Relaxed structures from a DFT study of Mg on Ga's site at the As core of the 90° Shockley partial in GaAs (F-43m)

They can include metastable forms and reference structures, such as a clean host or a free molecule. Learned potentials proposed many of the starting structures, and made any amorphous part.

The defect in the dipole's cell (As288Ga287Mg, net moment 1 μB), relaxed in r2SCAN:
576
Lattice="19.6274 -19.6999 0.0151 21.968 19.6999 -0.0305 0 0 16.0337" pbc="T T T"
As 20.426 -16.825 0.014
Ga 22.715 -15.994 0.012
As 15.675 -13.539 0.017
As 22.619 -13.539 0.008
Ga 17.993 -12.714 0.016
As 17.966 -10.251 0.01
As 10.977 -10.236 0.017
Ga 20.285 -9.435 0.007
As 20.322 -6.975 0.006
As 27.193 -6.998 -0.002
Ga 22.639 -6.153 0.002
Ga 29.496 -6.213 0.016
Ga 8.598 -6.118 0.017
Ga 15.703 -6.138 0.001
As 29.541 -3.762 0.007
As 8.507 -3.658 0.018
As 22.761 -3.692 0
Ga 3.815 -2.87 0.011
Ga 18.189 -2.867 0.001
As 18.528 -0.422 0.001
Ga 1.124 0.42 0.008
As 35.438 2.818 0.016
As 21.143 2.872 -0.004
As 14.356 3.002 -0.007
Ga 23.476 3.708 -0.007
Ga 37.75 3.695 0.001
Ga 16.643 3.754 -0.002
As 30.604 6.104 0.029
As 16.711 6.187 0.005
As 23.585 6.162 -0.003
Ga 19.005 6.994 -0.002
Ga 25.916 6.974 0.002
Ga 32.936 6.978 -0.006
As 12.133 9.411 -0.013
As 19.024 9.439 0.003
As 25.95 9.436 -0.001
Ga 14.43 10.208 0.025
Ga 21.324 10.261 -0.009
Ga 28.276 10.258 0.011
As 21.286 12.713 -0.014
As 28.249 12.725 -0.005
Ga 16.692 13.462 -0.012
Ga 23.587 13.54 -0.014
As 23.481 15.995 -0.024
Ga 18.848 16.8 -0.015
As 3.47 -0.416 0.064
Ga 7.901 0.414 0.064
Ga 30.596 3.614 0.089
As 14.405 12.644 0.066
Ga 31.846 -3.043 0.199
Ga 13.893 0.62 0.258
As 32.358 -0.653 0.652
Ga 11.634 0.615 1.316
As 34.586 -0.629 1.665
Ga 12.178 -6.053 1.946
As 12.239 -3.568 1.857
Ga 24.327 0.427 1.931
As 10.968 2.934 1.899
Ga 8.699 7.011 1.947
As 16.967 -16.832 2.031
Ga 19.265 -15.992 2.022
As 19.165 -13.535 2.016
As 26.042 -13.505 1.99
Ga 14.47 -12.736 2.021
Ga 21.468 -12.716 2.01
As 14.467 -10.252 2.01
As 21.436 -10.26 2.008
As 28.304 -10.26 1.989
Ga 30.613 -9.509 2.001
Ga 9.817 -9.386 2.03
Ga 16.801 -9.429 2.015
Ga 23.737 -9.434 2.006
As 30.603 -7.085 2.006
As 16.841 -6.96 2.019
As 23.766 -6.982 2.005
As 9.828 -6.894 2.017
Ga 19.178 -6.15 2.012
Ga 26.071 -6.176 2
As 5.026 -3.672 2.026
As 19.305 -3.69 2.016
As 26.163 -3.719 1.997
Ga 35.09 -3.009 1.981
Ga 21.643 -2.857 2.001
Ga 28.468 -2.934 2.011
Ga 14.679 -2.813 1.981
As 28.783 -0.476 1.95
As 21.97 -0.409 1.983
Ga 17.493 0.422 2.027
Ga 39.302 0.405 2.002
As 4.234 2.873 2.001
As 17.716 2.875 2.003
As 24.639 2.873 1.986
Ga 34.176 3.619 2.032
Ga 20.022 3.703 2.002
Ga 27.015 3.667 1.998
Ga 6.485 3.757 1.962
Ga 13.212 3.824 1.972
As 27.092 6.137 2
As 34.092 6.111 1.983
As 13.27 6.24 2.002
As 20.129 6.156 2.002
Ga 29.443 6.939 2.042
Ga 15.576 6.988 2.01
Ga 22.439 6.987 2.002
As 15.581 9.422 2.024
As 22.474 9.444 2
As 29.465 9.429 2.015
Ga 17.871 10.248 2.009
Ga 24.789 10.269 2.001
As 17.831 12.693 2.009
As 24.763 12.73 1.996
Ga 20.122 13.517 1.99
Ga 27.08 13.565 2.001
As 20.016 15.961 1.977
Ga 22.29 16.811 1.977
As 21.996 19.269 1.967
Ga 32.887 -6.3 2.111
Ga 7.345 -2.799 2.063
As 15.196 -0.399 2.062
Ga 4.644 0.427 2.062
As 31.723 2.772 2.135
As 32.847 -3.875 2.227
As 7.031 -0.344 2.202
Ga 31.038 0.394 2.433
As 11.757 -0.363 3.65
Mg 35.702 0.425 3.79
Ga 11.18 -2.757 3.916
As 38.157 -0.475 3.936
Ga 27.644 0.405 3.905
Ga 9.857 3.808 3.929
As 9.846 6.236 3.944
As 20.432 -16.829 4.021
Ga 22.719 -15.994 4.02
As 15.685 -13.521 4.018
As 22.613 -13.544 4.015
Ga 17.999 -12.705 4.017
Ga 24.903 -12.721 4.008
As 10.98 -10.252 4.028
As 24.863 -10.275 4.008
As 17.975 -10.248 4.015
Ga 27.158 -9.478 3.998
Ga 13.305 -9.385 4.007
Ga 20.291 -9.435 4.012
As 20.329 -6.978 4.011
As 27.158 -7.045 4.004
As 13.324 -6.895 3.985
Ga 29.467 -6.332 4.009
Ga 22.641 -6.152 4.007
Ga 15.681 -6.108 4.021
Ga 8.672 -6.007 4.028
As 29.463 -3.918 3.998
As 22.759 -3.696 4.003
As 36.24 -3.727 4.024
As 15.777 -3.641 4.03
As 8.697 -3.497 4.031
Ga 3.786 -2.882 4.019
Ga 25.074 -2.876 3.998
Ga 18.16 -2.848 4.017
As 3.454 -0.426 4.018
As 25.344 -0.423 3.973
Ga 1.128 0.416 3.998
Ga 20.869 0.424 4.018
As 28.154 2.827 4.025
As 14.288 2.878 3.96
As 21.155 2.874 4.002
As 35.38 2.94 4.02
As 7.573 2.997 3.989
Ga 16.585 3.691 4.002
Ga 23.49 3.703 3.994
Ga 37.711 3.718 3.987
As 16.683 6.143 4.012
As 23.598 6.164 4
Ga 12.137 7.022 4.004
Ga 18.983 6.966 4.005
Ga 25.93 6.985 4.001
Ga 32.943 6.954 4.011
As 12.13 9.447 4.009
As 19.012 9.417 4.006
As 25.972 9.456 4.001
Ga 14.441 10.204 4.036
Ga 21.312 10.251 4.004
Ga 28.303 10.297 4.01
As 21.274 12.703 4
As 28.307 12.783 3.999
Ga 16.685 13.524 4.012
Ga 23.574 13.531 3.997
As 23.458 15.984 3.988
Ga 18.892 16.817 3.982
As 18.516 -0.404 4.069
Ga 14.058 0.411 4.052
Ga 30.586 3.598 4.136
As 30.602 6.091 4.073
As 14.426 12.631 4.074
Ga 31.675 -3.038 4.238
Ga 8.061 0.61 4.275
As 31.168 -0.631 4.767
Ga 10.315 0.607 5.339
As 28.859 -0.623 5.757
As 34.788 -0.481 5.949
Ga 39.278 0.399 5.916
As 10.942 2.928 5.91
As 16.949 -16.836 6.009
Ga 19.253 -16.001 6.021
As 19.157 -13.542 6.022
As 26.041 -13.502 6.025
Ga 14.506 -12.695 6.02
Ga 21.462 -12.723 6.021
As 21.429 -10.266 6.018
As 28.307 -10.259 6.002
As 14.485 -10.225 6.01
Ga 30.609 -9.482 6.029
Ga 9.817 -9.39 6.032
Ga 16.816 -9.419 6.017
Ga 23.73 -9.443 6.011
As 30.603 -7.055 6.036
As 16.854 -6.959 6.011
As 23.755 -6.993 6.013
As 9.828 -6.898 6.03
Ga 26.06 -6.203 6.01
Ga 12.174 -6.053 6.009
Ga 19.187 -6.149 6.013
As 26.129 -3.757 6.01
As 5.003 -3.7 6.016
As 19.314 -3.693 6.009
As 12.228 -3.563 6.005
Ga 28.43 -3.026 5.983
Ga 21.65 -2.863 6.009
Ga 35.075 -2.912 6.034
Ga 7.31 -2.82 6.015
As 21.979 -0.416 6.015
Ga 4.477 0.424 6.049
Ga 24.301 0.439 5.996
As 4.23 2.881 6.012
As 17.697 2.868 6.011
As 24.621 2.882 6.007
Ga 13.233 3.723 5.971
Ga 20.016 3.691 6.003
Ga 26.981 3.696 6
Ga 34.236 3.736 6.033
Ga 6.494 3.76 6.019
As 20.125 6.149 6.008
As 13.257 6.168 5.992
As 27.081 6.158 6.013
As 34.143 6.19 6.031
Ga 8.705 7.005 5.965
Ga 15.556 6.965 6.016
Ga 22.438 6.976 6.004
Ga 29.427 6.968 6.047
As 15.575 9.404 6.036
As 22.472 9.433 6.006
As 29.459 9.448 6.022
Ga 17.868 10.232 6.007
Ga 24.787 10.255 6.005
As 17.836 12.676 6.001
As 24.754 12.715 5.999
Ga 20.121 13.523 6.007
Ga 27.069 13.543 5.998
As 20.016 15.97 5.998
Ga 22.292 16.822 5.996
As 22.006 19.282 5.985
Ga 32.898 -6.286 6.087
Ga 14.64 -2.784 6.057
As 6.766 -0.405 6.096
Ga 17.328 0.425 6.069
As 32.871 -3.858 6.167
As 14.932 -0.333 6.196
As 31.921 2.816 6.156
Ga 32.587 0.424 6.473
As 10.193 -0.391 7.655
Ga 10.821 -2.782 7.917
As 25.504 -0.421 7.935
Ga 27.901 0.418 7.889
Ga 35.915 0.372 7.882
Ga 9.87 3.777 7.929
As 20.429 -16.825 8.027
Ga 22.717 -15.993 8.028
As 15.676 -13.537 8.026
As 22.621 -13.537 8.025
Ga 17.994 -12.712 8.028
Ga 24.902 -12.678 8.017
As 10.977 -10.235 8.046
As 17.967 -10.25 8.025
As 24.877 -10.235 8.016
Ga 13.314 -9.412 8.018
Ga 20.286 -9.434 8.022
Ga 27.181 -9.436 8.006
As 20.323 -6.974 8.022
As 27.202 -6.99 8.016
As 13.354 -6.937 7.994
Ga 22.64 -6.152 8.018
Ga 29.506 -6.199 8.033
Ga 8.597 -6.117 8.035
Ga 15.703 -6.138 8.019
As 36.23 -3.799 8.005
As 8.506 -3.658 8.035
As 15.829 -3.681 8.014
As 22.763 -3.691 8.016
As 29.565 -3.743 8.027
Ga 3.814 -2.87 8.033
Ga 18.188 -2.867 8.018
Ga 25.083 -2.863 8.007
As 18.528 -0.422 8.018
As 38.231 -0.434 7.963
Ga 1.125 0.419 8.043
Ga 20.851 0.426 8.001
As 35.437 2.824 8.014
As 7.625 2.886 8
As 21.143 2.873 8.012
As 28.189 2.857 7.981
As 14.356 3.002 8.009
Ga 23.476 3.708 8.009
Ga 37.75 3.698 8
Ga 16.643 3.754 8.014
As 30.603 6.106 8.049
As 9.839 6.208 7.963
As 16.711 6.187 8.02
As 23.585 6.163 8.014
Ga 12.138 6.983 7.993
Ga 19.005 6.996 8.012
Ga 25.916 6.974 8.018
Ga 32.934 6.98 8.027
As 12.133 9.411 8.003
As 19.023 9.441 8.015
As 25.95 9.436 8.015
Ga 14.431 10.208 8.04
Ga 21.323 10.262 8.012
Ga 28.276 10.258 8.027
As 21.285 12.713 8.011
As 28.249 12.725 8.011
Ga 16.692 13.466 8.006
Ga 23.587 13.54 8.006
As 23.48 15.995 7.999
Ga 18.85 16.803 7.995
As 3.469 -0.416 8.094
Ga 7.901 0.414 8.08
Ga 30.597 3.615 8.094
As 14.406 12.643 8.08
Ga 31.878 -3.013 8.227
Ga 13.893 0.62 8.275
As 32.423 -0.625 8.76
Ga 11.635 0.615 9.331
As 34.718 -0.616 9.773
As 12.239 -3.567 9.875
Ga 24.327 0.426 9.946
As 10.968 2.934 9.915
As 16.98 -16.82 10.029
Ga 19.281 -15.987 10.033
As 19.166 -13.534 10.03
As 26.043 -13.504 10.006
Ga 14.47 -12.748 10.032
Ga 21.469 -12.714 10.026
As 14.465 -10.262 10.027
As 21.437 -10.259 10.024
As 28.305 -10.258 10.006
Ga 30.615 -9.508 10.017
Ga 16.799 -9.434 10.032
Ga 23.738 -9.433 10.023
As 30.606 -7.082 10.022
As 16.839 -6.964 10.036
As 23.767 -6.981 10.021
As 9.828 -6.892 10.036
Ga 19.176 -6.153 10.028
Ga 26.072 -6.174 10.016
Ga 12.178 -6.052 9.964
As 5.028 -3.673 10.045
As 19.304 -3.691 10.033
As 26.164 -3.718 10.013
Ga 35.11 -3.034 10.023
Ga 21.641 -2.858 10.017
Ga 28.469 -2.931 10.025
Ga 14.679 -2.813 9.998
As 28.782 -0.474 9.96
As 21.969 -0.41 9.999
Ga 17.493 0.422 10.044
Ga 39.272 0.425 9.985
As 4.235 2.874 10.017
As 17.716 2.875 10.02
As 24.638 2.872 10.002
Ga 34.163 3.572 10.018
Ga 20.022 3.703 10.018
Ga 27.014 3.667 10.012
Ga 6.487 3.758 9.978
Ga 13.212 3.824 9.988
As 27.09 6.138 10.017
As 34.098 6.077 10.013
As 13.27 6.24 10.018
As 20.129 6.156 10.017
Ga 8.701 7.013 9.964
Ga 15.576 6.986 10.026
Ga 22.439 6.986 10.019
As 15.582 9.419 10.04
As 22.475 9.443 10.018
As 29.464 9.432 10.032
Ga 17.874 10.241 10.024
Ga 24.79 10.268 10.018
As 17.834 12.685 10.022
As 24.764 12.729 10.013
Ga 20.119 13.525 10.013
Ga 27.081 13.565 10.019
As 20.006 15.977 10.001
Ga 22.286 16.814 9.999
As 21.968 19.272 10.002
Ga 9.815 -9.383 10.052
Ga 32.894 -6.305 10.127
Ga 7.345 -2.798 10.08
As 15.196 -0.399 10.079
Ga 4.646 0.429 10.084
Ga 29.439 6.942 10.056
As 32.858 -3.878 10.249
As 7.033 -0.344 10.22
As 31.708 2.771 10.153
Ga 31.028 0.394 10.472
As 11.756 -0.362 11.667
Ga 11.181 -2.756 11.933
As 38.077 -0.429 11.935
Ga 27.642 0.404 11.917
Ga 35.685 0.416 11.886
Ga 9.857 3.808 11.945
As 20.436 -16.825 12.037
Ga 22.724 -15.992 12.037
As 15.674 -13.545 12.034
As 22.614 -13.542 12.031
Ga 17.995 -12.72 12.033
Ga 24.904 -12.72 12.025
As 10.981 -10.26 12.045
As 17.969 -10.26 12.031
As 24.862 -10.275 12.025
Ga 27.158 -9.479 12.014
Ga 13.304 -9.39 12.024
Ga 20.287 -9.442 12.028
As 20.325 -6.983 12.027
As 27.156 -7.046 12.021
As 13.324 -6.899 12.002
Ga 29.466 -6.337 12.025
Ga 22.638 -6.155 12.023
Ga 15.68 -6.111 12.038
Ga 8.672 -6.004 12.045
As 29.457 -3.922 12.013
As 36.236 -3.771 12.048
As 22.756 -3.699 12.018
As 15.777 -3.642 12.047
As 8.698 -3.496 12.047
Ga 3.787 -2.881 12.036
Ga 25.07 -2.877 12.012
Ga 18.16 -2.849 12.033
As 3.448 -0.425 12.036
As 25.341 -0.423 11.988
Ga 1.121 0.421 12.017
Ga 20.869 0.424 12.034
As 28.151 2.827 12.041
As 14.288 2.879 11.976
As 21.154 2.874 12.018
As 35.415 2.86 12.014
As 7.574 2.996 12.006
Ga 16.585 3.691 12.019
Ga 23.489 3.702 12.011
Ga 37.754 3.694 11.998
As 16.683 6.143 12.028
As 9.845 6.235 11.961
As 23.597 6.162 12.016
Ga 32.943 6.944 12.027
Ga 12.137 7.02 12.02
Ga 18.985 6.963 12.022
Ga 25.929 6.985 12.018
As 12.129 9.444 12.025
As 19.014 9.413 12.022
As 25.971 9.455 12.017
Ga 21.312 10.251 12.021
Ga 28.302 10.297 12.027
As 21.274 12.706 12.017
As 28.308 12.783 12.016
Ga 16.691 13.481 12.034
Ga 23.576 13.531 12.014
As 23.459 15.985 12.005
Ga 18.851 16.819 11.998
As 18.516 -0.405 12.086
Ga 14.058 0.412 12.069
Ga 30.576 3.612 12.147
As 30.597 6.099 12.089
Ga 14.441 10.193 12.053
As 14.424 12.618 12.091
Ga 31.67 -3.052 12.249
Ga 8.064 0.611 12.29
As 31.14 -0.647 12.769
Ga 10.319 0.609 13.359
As 28.844 -0.628 13.777
As 34.771 -0.482 13.92
As 10.943 2.93 13.928
As 16.956 -16.828 14.04
Ga 19.265 -16 14.041
As 19.155 -13.543 14.041
As 26.042 -13.502 14.041
Ga 14.508 -12.707 14.042
Ga 21.461 -12.724 14.038
As 21.427 -10.268 14.035
As 28.307 -10.26 14.019
As 14.484 -10.235 14.025
Ga 30.609 -9.484 14.045
Ga 9.816 -9.388 14.044
Ga 16.814 -9.425 14.034
Ga 23.728 -9.445 14.027
As 16.853 -6.963 14.028
As 23.751 -6.996 14.029
As 9.828 -6.897 14.044
Ga 19.186 -6.152 14.03
Ga 26.056 -6.206 14.026
Ga 12.175 -6.054 14.025
As 26.12 -3.76 14.024
As 5.005 -3.701 14.031
As 19.313 -3.695 14.026
As 12.229 -3.564 14.021
Ga 28.419 -3.033 13.997
Ga 21.65 -2.864 14.025
Ga 35.08 -2.945 14.036
Ga 7.312 -2.821 14.031
As 21.979 -0.416 14.032
Ga 24.301 0.438 14.013
Ga 39.234 0.413 13.964
As 4.231 2.882 14.029
As 17.697 2.868 14.028
As 24.62 2.882 14.024
Ga 13.234 3.723 13.989
Ga 20.016 3.691 14.021
Ga 26.98 3.696 14.018
Ga 6.495 3.76 14.036
As 20.124 6.149 14.026
As 13.257 6.168 14.009
As 27.079 6.158 14.03
As 34.152 6.154 14.031
Ga 8.706 7.004 13.982
Ga 15.557 6.963 14.034
Ga 22.438 6.975 14.02
As 22.472 9.432 14.022
As 29.458 9.449 14.039
Ga 17.872 10.221 14.027
Ga 24.788 10.254 14.021
As 17.842 12.663 14.024
As 24.756 12.714 14.015
Ga 20.118 13.53 14.019
Ga 27.071 13.542 14.014
As 20.006 15.987 14.008
Ga 22.288 16.824 14.008
As 21.972 19.283 13.986
As 30.602 -7.057 14.053
Ga 32.9 -6.295 14.104
Ga 14.64 -2.784 14.073
As 6.771 -0.406 14.111
Ga 4.483 0.426 14.06
Ga 17.329 0.425 14.086
Ga 34.242 3.688 14.066
Ga 29.423 6.97 14.066
As 15.576 9.402 14.055
As 32.866 -3.865 14.18
As 14.932 -0.333 14.212
As 31.91 2.825 14.163
Ga 32.54 0.436 14.438
As 10.193 -0.391 15.674
Ga 10.822 -2.783 15.933
Ga 27.897 0.415 15.915
Ga 35.892 0.359 15.901
Ga 9.87 3.777 15.947
Ga 24.9 -12.681 16.034
As 24.874 -10.239 16.033
Ga 13.314 -9.412 16.032
Ga 27.177 -9.442 16.023
As 13.354 -6.938 16.008
As 36.23 -3.803 16.018
As 15.829 -3.681 16.03
Ga 25.082 -2.865 16.026
As 25.501 -0.423 15.953
As 38.213 -0.437 16.007
Ga 20.852 0.425 16.018
As 7.625 2.886 16.018
As 28.188 2.855 15.998
As 9.839 6.207 15.981
Ga 12.138 6.983 16.011
